Relaxed structures: I-42m Cu2ZnGeS4(001) on Fd-3m Si(110)

3 cells of Cu2ZnGeS4(001) on 4 of Si(110), with [1-10] along [1-10]; the film is strained by +3.2% and −2.7% in the plane and −0.2% along its normal. The learned potential PET-MAD placed the film on the substrate, for up to three pairs of terminations. DFT then relaxed up to 6 Å on each side of the interface, with the rest of the substrate held and the rest of the film rigid, and the same atoms of each slab alone.

The interface (30 Cu, 15 Ge, 8 H, 60 S, 96 Si and 15 Zn atoms), relaxed in r2SCAN+rVV10:
224
Lattice="-7.6806 0 0 -3.8403 -10.862 0 0 0 64" pbc="T T F"
H -7.673 -8.639 7.385
H -3.832 -8.639 7.385
H -9.589 -6.282 7.385
H -5.749 -6.282 7.385
H -7.673 -3.208 7.385
H -3.832 -3.208 7.385
H -5.749 -0.851 7.385
H -1.909 -0.851 7.385
Si -9.593 -10.842 8.6
Si -5.753 -10.842 8.6
Si -7.672 -9.507 8.601
Si -3.832 -9.507 8.601
Si -5.753 -5.411 8.6
Si -1.913 -5.411 8.6
Si -7.672 -4.076 8.601
Si -3.832 -4.076 8.601
Si -7.675 -8.139 10.501
Si -3.834 -8.139 10.501
Si -9.594 -6.785 10.5
Si -5.754 -6.785 10.5
Si -7.675 -2.708 10.501
Si -3.835 -2.708 10.501
Si -5.754 -1.354 10.5
Si -1.913 -1.354 10.5
Si -9.598 -10.858 12.415
Si -5.758 -10.858 12.415
Si -7.677 -9.503 12.413
Si -3.836 -9.503 12.413
Si -9.598 -5.427 12.415
Si -5.758 -5.427 12.415
Si -7.677 -4.072 12.413
Si -3.836 -4.072 12.413
Si -7.681 -8.146 14.328
Si -3.84 -8.146 14.328
Si -9.601 -6.789 14.328
Si -5.76 -6.789 14.328
Si -7.681 -2.716 14.328
Si -3.84 -2.716 14.328
Si -5.76 -1.358 14.328
Si -1.92 -1.358 14.328
Si -7.681 -9.504 16.248
Si -3.84 -9.504 16.248
Si -5.76 -5.431 16.248
Si -1.92 -5.431 16.248
Si -7.681 -4.073 16.248
Si -3.84 -4.073 16.248
Si -5.76 0 16.248
Si -1.92 0 16.248
Si -7.681 -8.146 18.168
Si -3.84 -8.146 18.168
Si -9.601 -6.789 18.168
Si -5.76 -6.789 18.168
Si -7.681 -2.716 18.168
Si -3.84 -2.716 18.168
Si -5.76 -1.358 18.168
Si -1.92 -1.358 18.168
Si -7.681 -9.504 20.088
Si -3.84 -9.504 20.088
Si -5.76 -5.431 20.088
Si -1.92 -5.431 20.088
Si -7.681 -4.073 20.088
Si -3.84 -4.073 20.088
Si -5.76 0 20.088
Si -1.92 0 20.088
Si -7.681 -8.146 22.009
Si -3.84 -8.146 22.009
Si -9.601 -6.789 22.009
Si -5.76 -6.789 22.009
Si -7.681 -2.716 22.009
Si -3.84 -2.716 22.009
Si -5.76 -1.358 22.009
Si -1.92 -1.358 22.009
Si -7.681 -9.504 23.929
Si -3.84 -9.504 23.929
Si -5.76 -5.431 23.929
Si -1.92 -5.431 23.929
Si -7.681 -4.073 23.929
Si -3.84 -4.073 23.929
Si -5.76 0 23.929
Si -1.92 0 23.929
Si -9.609 -6.814 25.815
Si -7.676 -2.692 25.816
Si -7.695 -8.164 25.859
Si -3.86 -8.129 25.852
Si -5.786 -6.766 25.9
Si -3.818 -2.742 25.901
Si -5.744 -1.378 25.851
Si -1.91 -1.341 25.857
Si -9.536 -5.505 27.727
Si -7.754 -4.004 27.726
Si -5.704 -10.751 27.76
Si -7.744 -9.62 27.76
Si -3.771 -9.437 27.81
Si -5.814 -5.33 27.801
Si -3.795 -4.176 27.803
Si -5.838 -0.071 27.809
Si -7.697 -7.884 29.246
Si -1.913 -1.622 29.248
Si -3.606 -7.779 29.432
Si -5.995 -1.736 29.424
Si -5.672 -6.836 29.558
Si -3.929 -2.682 29.571
Si -9.383 -6.483 29.887
Si -7.905 -3.023 29.884
Cu -8.646 -4.752 31.259
Cu -4.802 -7.932 31.47
Cu -4.809 -1.581 31.472
S -10.528 -8.448 32.457
S -6.787 -8.344 32.503
S -6.684 -4.861 32.457
S -2.926 -4.65 32.459
S -2.826 -1.166 32.507
S -6.764 -1.063 32.454
Zn -2.891 -6.523 33.815
Zn -6.722 -2.987 33.813
Ge -10.566 -10.186 33.876
Zn -6.727 -10.185 33.901
Ge -6.744 -6.559 33.862
Ge -2.869 -2.951 33.864
S -8.721 -10.183 35.189
S -4.732 -10.189 35.187
S -8.601 -6.568 35.161
S -4.877 -6.574 35.161
S -8.692 -2.941 35.161
S -4.737 -2.936 35.161
Cu -8.646 -8.365 36.542
Cu -4.806 -8.365 36.543
Cu -8.647 -4.754 36.533
Cu -4.806 -4.755 36.522
Cu -4.807 -1.145 36.543
Cu -0.966 -1.144 36.542
S -6.729 -8.422 37.759
S -10.564 -8.329 37.758
S -2.888 -4.801 37.759
S -6.724 -4.708 37.758
S -6.729 -1.18 37.759
S -2.884 -1.087 37.758
Zn -10.569 -10.185 39.15
Ge -6.73 -10.186 39.138
Zn -6.729 -6.564 39.15
Ge -2.89 -6.565 39.138
Ge -6.73 -2.945 39.138
Zn -2.889 -2.943 39.15
S -8.578 -10.184 40.444
S -4.882 -10.19 40.444
S -8.722 -6.569 40.444
S -4.738 -6.563 40.444
S -8.578 -2.942 40.444
S -4.882 -2.949 40.444
Cu -8.648 -8.375 41.82
Cu -4.804 -8.378 41.811
Cu -8.644 -4.757 41.811
Cu -4.807 -4.755 41.82
Cu -4.804 -1.137 41.811
Cu -0.967 -1.134 41.82
S -10.569 -8.422 43.037
S -6.724 -8.329 43.036
S -6.729 -4.801 43.037
S -2.884 -4.708 43.036
S -2.888 -1.18 43.037
S -6.724 -1.087 43.036
Ge -10.57 -10.186 44.415
Zn -6.729 -10.185 44.427
Ge -6.73 -6.565 44.415
Zn -2.889 -6.564 44.427
Zn -6.729 -2.943 44.427
Ge -2.89 -2.945 44.415
S -8.722 -10.19 45.722
S -4.738 -10.184 45.722
S -8.578 -6.563 45.722
S -4.882 -6.569 45.722
S -8.722 -2.949 45.722
S -4.738 -2.942 45.722
Cu -8.644 -8.378 47.089
Cu -4.807 -8.375 47.098
Cu -8.648 -4.755 47.098
Cu -4.804 -4.757 47.089
Cu -4.807 -1.134 47.098
Cu -0.964 -1.137 47.089
S -6.729 -8.422 48.315
S -10.564 -8.329 48.313
S -2.888 -4.801 48.315
S -6.724 -4.708 48.313
S -6.729 -1.18 48.315
S -2.884 -1.087 48.313
Zn -10.569 -10.185 49.705
Ge -6.73 -10.186 49.693
Zn -6.729 -6.564 49.705
Ge -2.89 -6.565 49.693
Ge -6.73 -2.945 49.693
Zn -2.889 -2.943 49.705
S -8.578 -10.184 50.999
S -4.882 -10.19 50.999
S -8.722 -6.569 50.999
S -4.738 -6.563 50.999
S -8.578 -2.942 50.999
S -4.882 -2.949 50.999
Cu -8.64 -8.376 52.396
Cu -4.799 -8.377 52.365
Cu -8.639 -4.756 52.365
Cu -4.8 -4.755 52.396
Cu -4.799 -1.136 52.365
Cu -0.96 -1.135 52.396
S -10.577 -8.405 53.587
S -6.707 -8.336 53.585
S -6.737 -4.784 53.587
S -2.867 -4.715 53.585
S -2.897 -1.163 53.587
S -6.707 -1.094 53.585
Ge -10.565 -10.182 54.962
Zn -6.725 -10.18 55.038
Ge -6.724 -6.561 54.962
Zn -2.885 -6.559 55.038
Zn -6.725 -2.939 55.038
Ge -2.884 -2.94 54.962
S -4.687 -10.424 56.307
S -8.762 -9.935 56.307
S -8.527 -6.804 56.307
S -4.921 -6.314 56.307
S -4.687 -3.183 56.307
S -1.081 -2.693 56.307
Cu -4.815 -8.371 56.597
Cu -8.656 -4.75 56.597
Cu -4.815 -1.129 56.597

The strained slab of I-42m Cu2ZnGeS4(001) alone (30 Cu, 15 Ge, 60 S and 15 Zn atoms), relaxed in r2SCAN+rVV10:
120
Lattice="-7.6806 0 0 -3.8403 -10.862 0 0 0 38.4" pbc="T T F"
Cu -4.81 -8.374 6.989
Cu -8.65 -4.753 6.99
Cu -4.81 -1.132 6.989
S -10.388 -8.438 7.225
S -6.912 -8.309 7.226
S -6.548 -4.818 7.226
S -3.072 -4.688 7.227
S -2.708 -1.196 7.226
S -6.912 -1.067 7.226
Ge -10.57 -10.184 8.638
Zn -6.729 -10.184 8.63
Ge -6.73 -6.564 8.638
Zn -2.889 -6.564 8.629
Zn -6.729 -2.942 8.629
Ge -2.889 -2.942 8.638
S -8.72 -10.191 9.96
S -4.738 -10.173 9.96
S -8.579 -6.552 9.96
S -4.88 -6.571 9.96
S -8.72 -2.95 9.96
S -4.739 -2.931 9.96
Cu -8.648 -8.372 11.321
Cu -4.808 -8.371 11.339
Cu -8.649 -4.751 11.339
Cu -4.808 -4.751 11.321
Cu -4.808 -1.13 11.339
Cu -0.967 -1.131 11.321
S -6.73 -8.415 12.548
S -10.566 -8.322 12.547
S -2.89 -4.794 12.548
S -6.726 -4.701 12.547
S -6.73 -1.174 12.548
S -2.885 -1.081 12.547
Zn -10.571 -10.178 13.938
Ge -6.732 -10.179 13.926
Zn -6.731 -6.557 13.938
Ge -2.891 -6.559 13.926
Ge -6.732 -2.938 13.926
Zn -2.89 -2.937 13.938
S -8.579 -10.177 15.232
S -4.884 -10.183 15.232
S -8.724 -6.562 15.232
S -4.739 -6.556 15.232
S -8.579 -2.936 15.232
S -4.884 -2.942 15.232
Cu -8.649 -8.368 16.609
Cu -4.806 -8.371 16.6
Cu -8.646 -4.75 16.6
Cu -4.809 -4.748 16.609
Cu -4.806 -1.13 16.6
Cu -0.969 -1.127 16.609
S -10.571 -8.415 17.825
S -6.726 -8.322 17.824
S -6.73 -4.794 17.825
S -2.885 -4.701 17.824
S -2.89 -1.174 17.825
S -6.726 -1.081 17.824
Ge -10.572 -10.179 19.204
Zn -6.731 -10.178 19.216
Ge -6.732 -6.559 19.204
Zn -2.89 -6.557 19.216
Zn -6.731 -2.937 19.216
Ge -2.891 -2.938 19.204
S -8.724 -10.183 20.51
S -4.739 -10.177 20.51
S -8.58 -6.556 20.51
S -4.884 -6.562 20.51
S -4.739 -2.936 20.51
S -1.043 -2.942 20.51
Cu -8.646 -8.371 21.878
Cu -4.809 -8.368 21.887
Cu -4.806 -4.75 21.878
Cu -8.649 -4.748 21.887
Cu -4.809 -1.127 21.887
Cu -0.965 -1.13 21.878
S -6.73 -8.415 23.103
S -10.566 -8.322 23.102
S -2.89 -4.794 23.103
S -6.726 -4.701 23.102
S -6.73 -1.174 23.103
S -2.885 -1.081 23.102
Zn -10.571 -10.178 24.494
Ge -6.732 -10.179 24.482
Zn -6.731 -6.557 24.494
Ge -2.891 -6.559 24.482
Ge -6.732 -2.938 24.482
Zn -2.89 -2.937 24.494
S -8.58 -10.177 25.788
S -4.884 -10.183 25.788
S -8.724 -6.562 25.788
S -4.739 -6.556 25.788
S -8.58 -2.936 25.788
S -4.884 -2.942 25.788
Cu -8.642 -8.369 27.185
Cu -4.801 -8.37 27.154
Cu -8.641 -4.75 27.154
Cu -4.802 -4.749 27.185
Cu -4.801 -1.129 27.154
Cu -0.962 -1.128 27.185
S -10.579 -8.398 28.376
S -6.709 -8.329 28.374
S -6.739 -4.777 28.376
S -2.868 -4.708 28.374
S -2.898 -1.157 28.376
S -6.709 -1.087 28.374
Ge -10.566 -10.175 29.75
Zn -6.727 -10.173 29.826
Ge -6.726 -6.554 29.75
Zn -2.886 -6.553 29.826
Zn -6.727 -2.932 29.826
Ge -2.886 -2.933 29.75
S -4.689 -10.418 31.095
S -8.763 -9.928 31.096
S -8.529 -6.797 31.095
S -4.923 -6.307 31.096
S -4.689 -3.176 31.095
S -1.083 -2.687 31.096
Cu -4.817 -8.364 31.386
Cu -8.657 -4.743 31.386
Cu -4.817 -1.123 31.386
